Relaxed structures from a DFT study of one added water molecule (whole or as two hydroxyls) in amorphous In2O3

They can include metastable forms and reference structures, such as a clean host or a free molecule. Learned potentials proposed many of the starting structures, and made any amorphous part.

A periodic cell (H2In72O109), relaxed in r2SCAN:
183
Lattice="13.4333 0 0 0 13.4333 0 0 0 13.4333" pbc="T T T"
In 13.081 8.06 0.059
O 11.946 0.418 0.176
In 9.915 6.665 0.192
In 2.013 10.785 0.215
In 7.545 1.16 0.32
O 6.802 3.069 0.277
O 1.086 3.993 0.389
O 5.553 7.389 0.36
O 3.978 4.687 0.72
In 12.564 4.808 0.838
O 11.093 8.386 0.916
O 3.039 12.428 0.916
In 12.585 11.954 0.971
O 0.522 9.602 1.197
O 6.004 13.367 1.276
In 2.744 2.919 1.41
In 7.968 4.398 1.357
In 7.289 8.316 1.388
O 6.104 10.118 1.413
O 1.121 1.428 1.469
O 3.463 9.634 1.524
In 10.564 1.221 1.662
O 12.071 2.915 1.697
In 7.524 11.779 1.676
O 8.403 6.521 1.759
O 0.105 6.533 1.907
O 8.718 9.933 1.853
O 10.903 5.464 1.972
In 1.999 8.22 2.05
O 8.64 0.277 2.111
In 4.914 6.213 2.054
O 9.222 3.011 2.39
O 11.128 11.724 2.579
O 0.426 12.129 2.598
In 2.144 13.257 2.616
O 6.386 4.893 2.673
H 12.864 9.704 2.69
O 3.586 1.477 2.768
O 3.014 6.543 2.782
In 11.597 7.279 2.775
In 4.75 10.443 3.05
In 0.015 2.204 3.216
O 1.816 3.587 3.212
In 5.313 0.373 3.313
O 6.312 7.689 3.284
O 12.202 9.319 3.307
In 10.147 10.023 3.333
O 11.756 0.912 3.405
O 6.455 2.109 3.387
In 1.162 5.598 3.509
O 6.416 11.846 3.542
In 10.746 3.933 3.581
O 3.684 12.186 3.78
In 8.377 1.591 3.924
O 9.921 7.938 3.93
In 8.129 6.72 4.014
O 1.46 8.633 4.021
In 12.403 12.481 4.134
O 12.728 3.878 4.351
O 1.249 0.897 4.47
In 6.057 3.928 4.49
In 2.992 2.365 4.633
O 12.52 6.838 4.577
O 9.535 5.245 4.776
O 4.697 9.444 4.886
O 9.938 2.498 5.007
O 9.246 10.805 4.984
O 4.145 4.042 5.194
In 13.057 8.816 5.211
O 4.575 0.967 5.391
O 13.211 10.938 5.422
In 7.38 11.711 5.38
O 7.914 0.248 5.454
O 1.498 5.601 5.465
O 6.75 5.751 5.469
In 5.864 7.809 5.638
In 2.764 8.857 5.563
H 0.73 11.072 5.615
In 10.809 6.66 5.825
O 7.191 2.9 5.924
In 3.676 12.36 5.927
O 7.99 8.023 5.963
O 12.25 13.298 6.166
In 0.197 4.175 6.339
O 1.952 2.78 6.449
In 10.899 1.542 6.525
O 3.862 7.329 6.548
O 2.402 10.743 6.46
In 0.646 0.854 6.616
In 8.508 4.265 6.61
In 3.221 5.304 6.557
O 11.279 8.569 6.631
In 6.39 1.055 6.658
In 9.335 9.557 6.676
O 5.603 12.156 6.666
O 0.914 8.51 6.814
O 12.259 5.6 7.029
O 2.503 0.072 7.223
O 12.721 2.451 7.216
O 7.791 10.933 7.281
O 9.543 5.926 7.431
O 9.906 3.091 7.838
In 3.235 1.876 7.852
O 1.493 5.278 7.942
O 6.042 8.202 7.892
O 10.332 0.243 8.101
O 5.24 2.119 8.139
In 0.329 6.967 8.068
In 7.79 7.017 8.069
O 10.439 10.898 8.105
In 1.506 10.093 8.295
In 5.99 10.719 8.338
In 12.021 12.276 8.315
O 7.559 0.642 8.49
In 11.028 4.801 8.531
O 7.351 4.858 8.545
O 4.079 5.196 8.539
O 9.139 8.531 8.64
In 4.132 7.821 8.74
In 8.854 12.126 8.744
O 0.158 0.293 8.763
In 11.206 8.918 8.941
O 4.166 9.968 8.963
O 12.896 10.291 8.972
O 1.971 8.143 9.13
In 5.598 4.027 9.281
In 9.31 1.638 9.369
O 2.108 2.654 9.4
O 12.169 7.059 9.397
O 12.836 4.166 9.529
In 13 2.137 9.607
O 5.508 12.37 9.717
In 2.291 4.806 9.765
O 7.655 10.714 9.921
O 1.855 11.368 9.865
In 6.099 0.925 9.983
O 7.631 6.986 10.328
O 10.335 5 10.509
O 11.096 1.747 10.618
In 3.805 11.376 10.587
O 12.117 12.461 10.552
O 8.972 13.119 10.639
O 4.998 2.529 10.693
O 8.349 2.899 10.724
In 8.207 5 10.702
O 3.937 7.14 10.748
In 8.394 8.902 10.72
In 0.89 12.916 10.819
In 12.457 5.586 11.017
O 10.496 9.432 10.999
O 1.148 6.005 11.119
In 2.832 2.018 11.289
O 6.103 4.984 11.316
In 2.026 8.11 11.254
In 12.401 10.52 11.268
O 3.087 13.362 11.329
O 0.678 1.526 11.458
In 7.059 11.893 11.535
O 3.155 4.151 11.565
In 5.836 7.055 11.618
O 0.072 8.843 11.641
O 6.269 9.075 11.646
In 10.659 13.327 11.886
O 6.436 0.464 12.047
In 10.162 3.204 11.968
O 3.06 9.815 12.066
O 5.108 11.506 12.346
O 12.142 3.688 12.473
In 5.136 3.602 12.618
O 0.469 11.751 12.615
O 9.021 4.87 12.913
O 11.969 6.37 12.863
O 8.624 8.241 12.907
O 11.217 11.307 12.942
In 2.3 5.453 12.966
O 9.561 1.481 13.141
O 3.793 1.971 13.227
In 4.891 9.558 13.193
O 8.329 11.608 13.152
In 4.482 13.362 13.17
In 13.285 2.058 13.329
O 1.885 7.431 13.383
In 9.76 9.958 13.372

A periodic cell (H2In72O109), relaxed in HSE06:
183
Lattice="13.4333 0 0 0 13.4333 0 0 0 13.4333" pbc="T T T"
In 13.106 8.04 0.091
O 11.941 0.406 0.185
O 6.821 3.068 0.247
In 9.926 6.663 0.202
In 2.03 10.774 0.213
In 7.56 1.164 0.3
O 5.568 7.393 0.299
O 1.093 3.996 0.387
O 3.975 4.681 0.666
In 12.576 4.8 0.853
O 11.113 8.358 0.926
O 3.038 12.418 0.924
In 12.584 11.959 0.985
O 0.568 9.575 1.214
In 7.978 4.39 1.342
O 6.016 13.386 1.278
In 2.739 2.901 1.387
In 7.312 8.317 1.356
O 6.109 10.12 1.418
O 1.122 1.426 1.474
O 3.488 9.644 1.533
In 10.57 1.248 1.646
O 12.096 2.897 1.679
O 8.412 6.496 1.732
In 7.511 11.78 1.675
O 0.121 6.509 1.946
O 8.723 9.951 1.862
O 10.927 5.447 1.995
In 4.972 6.221 1.996
O 8.652 0.288 2.096
In 2.035 8.243 2.06
O 9.242 3.019 2.405
O 6.372 4.854 2.622
O 11.151 11.693 2.608
O 0.417 12.172 2.602
In 2.157 13.255 2.62
O 3.084 6.573 2.725
H 12.849 9.682 2.696
O 3.588 1.477 2.752
In 11.591 7.256 2.802
In 4.769 10.435 3.074
In -0.001 2.185 3.217
O 1.801 3.573 3.178
O 6.335 7.691 3.174
In 5.322 0.402 3.309
O 12.195 9.29 3.308
O 11.709 0.923 3.409
O 6.488 2.12 3.418
In 1.33 5.594 3.428
In 10.14 10.015 3.352
O 6.419 11.856 3.546
In 10.719 3.952 3.611
O 3.688 12.178 3.805
In 8.4 1.573 3.89
O 9.89 7.944 3.902
In 8.101 6.755 4.003
O 1.484 8.596 4.045
In 12.401 12.501 4.135
O 12.649 3.779 4.389
O 1.263 0.923 4.47
In 6.041 3.95 4.475
In 2.986 2.365 4.617
O 12.438 6.858 4.633
O 9.505 5.266 4.782
O 4.692 9.36 4.876
O 9.214 10.784 4.991
O 9.862 2.539 5.091
O 4.104 4.084 5.088
In 13.052 8.8 5.203
O 4.603 1.001 5.333
O 7.907 0.283 5.444
O 1.46 5.61 5.401
O 6.658 5.815 5.367
O 13.19 10.924 5.389
In 7.395 11.75 5.375
In 2.755 8.892 5.595
H 0.693 11.081 5.606
In 5.84 7.769 5.704
In 10.762 6.676 5.87
In 3.659 12.461 5.945
O 7.093 2.986 6.006
O 7.981 8.007 5.98
O 12.3 13.341 6.139
In 0.151 4.217 6.279
O 1.93 2.877 6.406
In 10.95 1.549 6.523
In 3.167 5.285 6.512
O 2.422 10.79 6.491
In 8.614 4.157 6.569
O 3.786 7.314 6.62
O 5.6 12.218 6.644
In 0.681 0.904 6.651
In 6.393 1.076 6.653
O 11.232 8.579 6.655
In 9.288 9.555 6.69
O 0.887 8.563 6.824
O 12.243 5.61 7.06
O 2.578 0.272 7.209
O 12.742 2.481 7.235
O 7.779 10.971 7.282
O 9.528 5.856 7.44
In 3.266 2.148 7.858
O 9.955 3.067 7.868
O 1.499 5.406 7.93
O 6.018 8.029 7.888
O 10.36 0.245 8.086
In 0.318 7.038 8.093
In 7.804 6.963 8.091
O 10.428 10.91 8.104
O 5.278 1.974 8.196
O 3.861 4.421 8.349
In 1.445 10.163 8.289
In 6.004 10.905 8.347
In 12.01 12.285 8.349
O 7.604 0.611 8.514
In 11.064 4.765 8.546
O 7.332 4.843 8.588
O 9.108 8.523 8.642
In 4.105 7.987 8.73
O 0.132 0.264 8.758
In 8.878 12.139 8.762
In 11.172 8.939 8.933
O 4.257 10.054 8.962
O 12.87 10.312 8.983
O 1.967 8.267 9.149
In 5.612 3.972 9.279
In 9.346 1.615 9.386
O 1.954 2.539 9.425
O 12.179 7.11 9.414
In 13.046 2.121 9.625
O 12.901 4.171 9.575
In 2.093 4.668 9.727
O 5.503 12.399 9.771
O 7.667 10.75 9.937
O 1.877 11.402 9.855
In 6.121 0.924 9.983
O 7.667 6.973 10.364
O 10.36 5.002 10.495
O 11.134 1.751 10.618
O 3.956 7.115 10.628
In 3.803 11.391 10.613
O 12.135 12.438 10.589
O 9.034 13.124 10.649
O 4.996 2.504 10.711
O 8.403 2.901 10.721
In 8.211 4.984 10.707
In 8.383 8.912 10.719
In 0.882 12.891 10.855
In 12.445 5.622 11.02
O 10.486 9.443 10.969
O 1.139 6.018 11.092
In 2.828 1.98 11.288
O 6.081 4.974 11.293
In 2.024 8.094 11.254
In 12.379 10.492 11.293
O 3.083 13.339 11.382
O 0.673 1.477 11.504
O 3.087 4.111 11.499
In 5.827 7.051 11.562
O 6.274 9.064 11.63
In 7.062 11.892 11.559
O 0.083 8.851 11.687
In 10.695 13.343 11.89
O 6.464 0.452 12.047
In 10.19 3.211 11.963
O 3.08 9.793 12.07
O 5.112 11.503 12.359
O 12.148 3.687 12.491
In 5.135 3.589 12.604
O 0.473 11.728 12.646
O 9.047 4.872 12.903
In 2.296 5.422 12.917
O 11.986 6.361 12.882
O 8.652 8.263 12.92
O 11.227 11.283 12.968
O 9.577 1.499 13.143
O 3.8 1.965 13.221
In 4.916 9.555 13.194
O 8.319 11.595 13.166
In 4.484 13.355 13.19
In 13.283 2.055 13.344
O 1.896 7.395 13.37
In 9.763 9.966 13.409

A periodic cell (H2In72O109), relaxed in r2SCAN:
183
Lattice="13.4333 0 0 0 13.4333 0 0 0 13.4333" pbc="T T T"
O 11.92 0.397 0.098
O 6.805 3.08 0.243
In 9.895 6.744 0.19
In 1.976 10.776 0.218
In 9.805 10.19 0.348
In 7.536 1.156 0.36
O 1.04 4.002 0.393
O 5.525 7.383 0.404
O 3.923 4.703 0.732
In 12.525 4.796 0.814
In 12.53 11.869 0.794
O 3.077 12.378 0.934
O 11.162 8.391 1.039
O 0.476 9.579 1.125
In 7.933 4.431 1.336
O 5.971 13.401 1.316
O 1.102 1.453 1.418
In 2.729 2.921 1.387
In 7.228 8.342 1.427
O 3.369 9.599 1.544
O 5.995 10.134 1.476
In 10.534 1.154 1.625
O 12.002 2.872 1.694
O 8.391 6.553 1.76
In 7.414 11.782 1.788
O 0.103 6.519 1.931
O 10.852 11.335 1.947
O 10.891 5.462 1.956
In 4.842 6.238 2.085
In 1.862 8.233 2.079
O 8.529 9.902 2.084
O 8.611 0.279 2.158
O 9.161 3.036 2.367
O 0.382 12.14 2.369
In 2.093 13.281 2.521
O 6.322 4.898 2.629
O 3.556 1.441 2.747
In 11.602 7.255 2.751
O 2.948 6.621 2.865
In 4.599 10.468 3.058
In 13.388 2.149 3.179
O 1.826 3.532 3.199
In 5.298 0.426 3.337
O 11.8 0.671 3.269
O 6.433 2.148 3.347
O 6.287 7.63 3.332
In 10.719 3.92 3.525
In 1.154 5.499 3.468
In 10.112 10.059 3.458
O 6.219 11.898 3.609
In 8.345 1.612 3.927
O 9.986 7.944 3.942
O 3.415 12.1 3.894
In 8.142 6.731 4.014
O 1.353 8.965 4.033
In 12.568 12.358 4.096
O 12.743 3.909 4.254
H 1.076 10.505 4.339
O 1.196 0.89 4.42
O 11.913 10.422 4.445
In 6.053 3.934 4.456
O 12.526 6.986 4.548
H 1.847 11.779 4.527
In 2.98 2.325 4.619
O 10.081 2.338 4.838
O 9.546 5.228 4.759
O 4.653 9.393 4.835
O 1.01 11.376 4.861
O 9.001 10.776 4.996
O 4.136 4.017 5.171
In 12.923 8.893 5.291
O 7.844 0.243 5.427
O 4.566 0.946 5.382
O 1.466 5.606 5.433
In 7.24 11.721 5.443
O 6.79 5.693 5.479
In 5.852 7.79 5.614
In 2.74 8.816 5.575
O 7.266 2.88 5.842
In 10.78 6.65 5.803
O 7.988 7.997 5.93
In 3.701 12.288 6.022
O 12.328 13.117 6.152
In 0.185 4.134 6.286
O 1.948 2.751 6.428
In 10.889 1.479 6.474
In 3.2 5.268 6.531
O 3.839 7.277 6.506
In 0.647 0.807 6.583
In 8.401 4.351 6.64
In 6.391 1.094 6.673
O 11.216 8.523 6.684
In 9.271 9.579 6.688
O 0.849 8.552 6.784
O 2.838 10.515 6.789
O 5.6 12.207 6.779
O 12.243 5.567 6.94
O 12.7 2.398 7.097
O 2.498 0.046 7.211
O 9.527 5.95 7.439
O 7.745 10.947 7.36
In 3.239 1.851 7.836
O 9.88 3.1 7.75
O 6.013 8.135 7.838
O 1.472 5.226 7.903
In 0.338 6.932 8.008
O 10.341 0.248 8.069
O 5.233 2.173 8.117
In 7.783 7.051 8.123
O 10.425 10.903 8.075
In 1.522 10.065 8.329
In 12.025 12.265 8.27
O 7.562 0.681 8.483
In 11.021 4.792 8.483
O 4.052 5.22 8.539
In 6.002 10.719 8.453
O 7.313 4.898 8.567
O 9.084 8.572 8.633
O 0.177 0.319 8.726
In 4.138 7.771 8.733
In 8.86 12.114 8.778
In 11.196 8.842 8.863
O 12.904 10.278 8.864
O 1.987 8.09 9.088
O 4.331 9.856 9.235
In 9.314 1.676 9.315
In 5.562 4.046 9.306
O 12.168 6.968 9.315
O 2.13 2.64 9.385
O 12.821 4.134 9.482
In 12.988 2.116 9.596
In 2.263 4.783 9.745
O 5.54 12.386 9.786
O 1.891 11.367 9.86
In 6.175 0.936 10.036
O 7.714 10.706 10.032
O 7.675 7.026 10.406
O 10.325 4.965 10.473
O 12.144 12.462 10.46
O 11.078 1.756 10.592
In 3.817 11.376 10.644
O 8.947 13.161 10.62
O 5.011 2.52 10.701
O 8.324 2.905 10.693
In 8.197 5.017 10.721
O 3.938 7.12 10.77
In 8.52 8.925 10.836
O 10.634 9.26 10.844
In 0.89 12.906 10.783
In 12.426 5.567 10.984
O 1.119 5.973 11.09
In 12.381 10.476 11.138
In 2.048 8.097 11.24
In 2.841 2.005 11.276
O 6.083 5.01 11.319
O 0.675 1.522 11.433
O 3.076 13.356 11.358
O 0.093 8.822 11.55
O 3.143 4.138 11.555
In 5.839 7.091 11.639
In 7.059 11.86 11.628
O 6.333 9.079 11.804
In 10.662 13.315 11.81
In 10.122 3.196 11.964
O 6.438 0.454 12.092
O 3.045 9.804 12.089
O 5.097 11.501 12.398
O 12.109 3.683 12.461
O 0.465 11.711 12.537
In 5.121 3.622 12.624
O 11.14 11.301 12.673
O 11.933 6.381 12.841
O 9.01 4.928 12.898
In 2.263 5.443 12.938
O 8.766 8.443 13.009
O 9.536 1.486 13.139
O 3.789 1.979 13.227
In 4.844 9.551 13.237
In 4.484 13.37 13.185
In 13.247 2.04 13.288
O 8.283 11.693 13.302
O 1.841 7.408 13.368
In 13.065 8.07 13.406

A periodic cell (H2In72O109), relaxed in HSE06:
183
Lattice="13.4333 0 0 0 13.4333 0 0 0 13.4333" pbc="T T T"
O 11.912 0.402 0.091
O 6.814 3.082 0.237
In 9.911 6.745 0.203
In 1.978 10.765 0.216
In 7.542 1.161 0.346
O 1.042 3.993 0.393
O 5.545 7.386 0.4
In 9.807 10.196 0.36
O 3.918 4.685 0.708
In 12.527 4.784 0.818
In 12.518 11.892 0.793
O 3.061 12.377 0.926
O 11.195 8.35 1.05
O 0.52 9.543 1.13
In 7.943 4.431 1.332
O 5.976 13.412 1.31
O 1.104 1.447 1.417
In 2.73 2.897 1.374
In 7.239 8.34 1.442
O 3.382 9.604 1.55
O 5.992 10.127 1.493
In 10.534 1.181 1.616
O 12.018 2.855 1.678
O 8.398 6.546 1.752
In 7.395 11.78 1.784
O 10.871 11.276 1.939
O 10.91 5.444 1.97
In 4.869 6.223 2.048
O 0.119 6.485 1.962
O 8.616 0.293 2.145
In 1.889 8.235 2.087
O 8.524 9.914 2.084
O 9.171 3.053 2.376
O 0.367 12.154 2.363
In 2.09 13.27 2.522
O 6.311 4.873 2.606
O 3.554 1.422 2.749
O 2.987 6.62 2.82
In 11.611 7.228 2.768
In 4.603 10.456 3.078
O 11.795 0.651 3.245
In 13.378 2.13 3.172
O 1.838 3.512 3.179
In 5.311 0.446 3.333
O 6.314 7.615 3.32
O 6.445 2.155 3.372
In 1.252 5.482 3.422
In 10.101 10.056 3.47
In 10.709 3.923 3.553
O 6.209 11.912 3.607
In 8.353 1.604 3.909
O 9.98 7.952 3.918
O 3.391 12.066 3.906
In 8.156 6.753 4.025
O 1.357 8.925 4.047
In 12.573 12.358 4.101
O 12.717 3.857 4.255
H 1.063 10.477 4.318
O 1.194 0.899 4.415
In 6.049 3.949 4.453
O 11.898 10.436 4.461
H 1.863 11.727 4.498
In 2.979 2.322 4.616
O 12.483 7.012 4.582
O 10.067 2.317 4.84
O 9.552 5.245 4.775
O 4.641 9.341 4.824
O 1.012 11.348 4.825
O 8.968 10.762 4.997
O 4.13 4.023 5.154
In 12.905 8.903 5.298
O 7.805 0.268 5.417
O 4.568 0.945 5.366
O 1.465 5.571 5.393
In 7.239 11.749 5.442
O 6.789 5.703 5.455
In 5.848 7.761 5.624
In 2.729 8.825 5.593
In 10.77 6.659 5.832
O 7.236 2.917 5.871
O 7.981 8.004 5.936
In 3.68 12.304 6.018
O 12.338 13.126 6.151
In 0.161 4.15 6.252
O 1.953 2.767 6.42
In 10.895 1.496 6.479
In 3.18 5.258 6.525
O 3.797 7.271 6.523
In 0.638 0.828 6.58
In 6.383 1.129 6.672
In 8.386 4.363 6.659
O 11.179 8.538 6.688
In 9.239 9.59 6.698
O 0.819 8.563 6.795
O 2.813 10.527 6.792
O 5.58 12.199 6.754
O 12.226 5.563 6.957
O 12.701 2.412 7.062
O 2.489 0.079 7.186
O 7.744 10.992 7.373
O 9.514 5.943 7.455
In 3.223 1.874 7.832
O 9.872 3.101 7.753
O 5.995 8.031 7.819
O 1.452 5.251 7.889
In 0.338 6.948 8.021
O 10.341 0.262 8.061
O 5.211 2.145 8.13
In 7.788 7.051 8.149
O 10.424 10.922 8.071
In 1.495 10.085 8.33
In 12.021 12.284 8.277
O 7.554 0.701 8.496
In 11.015 4.768 8.484
O 4.011 5.1 8.515
In 6.002 10.826 8.452
O 7.306 4.897 8.588
O 9.067 8.589 8.636
O 0.157 0.336 8.725
In 4.13 7.832 8.725
In 11.185 8.863 8.849
In 8.88 12.116 8.799
O 12.895 10.302 8.865
O 1.991 8.137 9.097
O 4.388 9.888 9.225
In 9.317 1.675 9.32
In 5.561 4.042 9.309
O 12.186 7.008 9.321
O 2.118 2.616 9.396
O 12.806 4.12 9.496
In 12.996 2.11 9.632
In 2.239 4.75 9.721
O 5.513 12.414 9.797
O 1.905 11.384 9.852
In 6.168 0.938 10.038
O 7.716 10.732 10.056
O 7.691 7.032 10.424
O 10.335 4.984 10.465
O 12.164 12.454 10.471
O 11.084 1.755 10.592
O 8.983 13.175 10.612
O 5.031 2.526 10.706
O 8.369 2.928 10.696
In 8.204 5.024 10.736
O 3.96 7.149 10.732
In 3.815 11.371 10.652
In 8.521 8.937 10.843
O 10.626 9.287 10.815
In 0.892 12.893 10.802
In 12.425 5.585 10.97
O 1.125 5.964 11.06
In 12.369 10.468 11.149
In 2.049 8.086 11.244
In 2.849 1.995 11.278
O 6.086 5.02 11.326
O 0.681 1.504 11.45
O 3.077 13.354 11.371
O 3.131 4.122 11.536
In 5.841 7.099 11.627
O 0.104 8.839 11.582
In 7.054 11.858 11.65
O 6.346 9.073 11.83
In 10.684 13.323 11.8
In 10.137 3.202 11.961
O 6.452 0.443 12.086
O 3.056 9.793 12.098
O 5.095 11.501 12.398
O 12.112 3.672 12.469
In 5.127 3.622 12.622
O 0.464 11.704 12.555
O 11.135 11.307 12.675
O 11.956 6.367 12.841
O 9.03 4.936 12.901
In 2.253 5.413 12.917
O 8.809 8.454 13.009
O 9.539 1.502 13.142
O 3.801 1.972 13.22
In 4.856 9.555 13.248
In 4.479 13.362 13.194
In 13.247 2.037 13.296
O 8.268 11.681 13.313
O 1.843 7.371 13.35
In 13.085 8.051 13.421
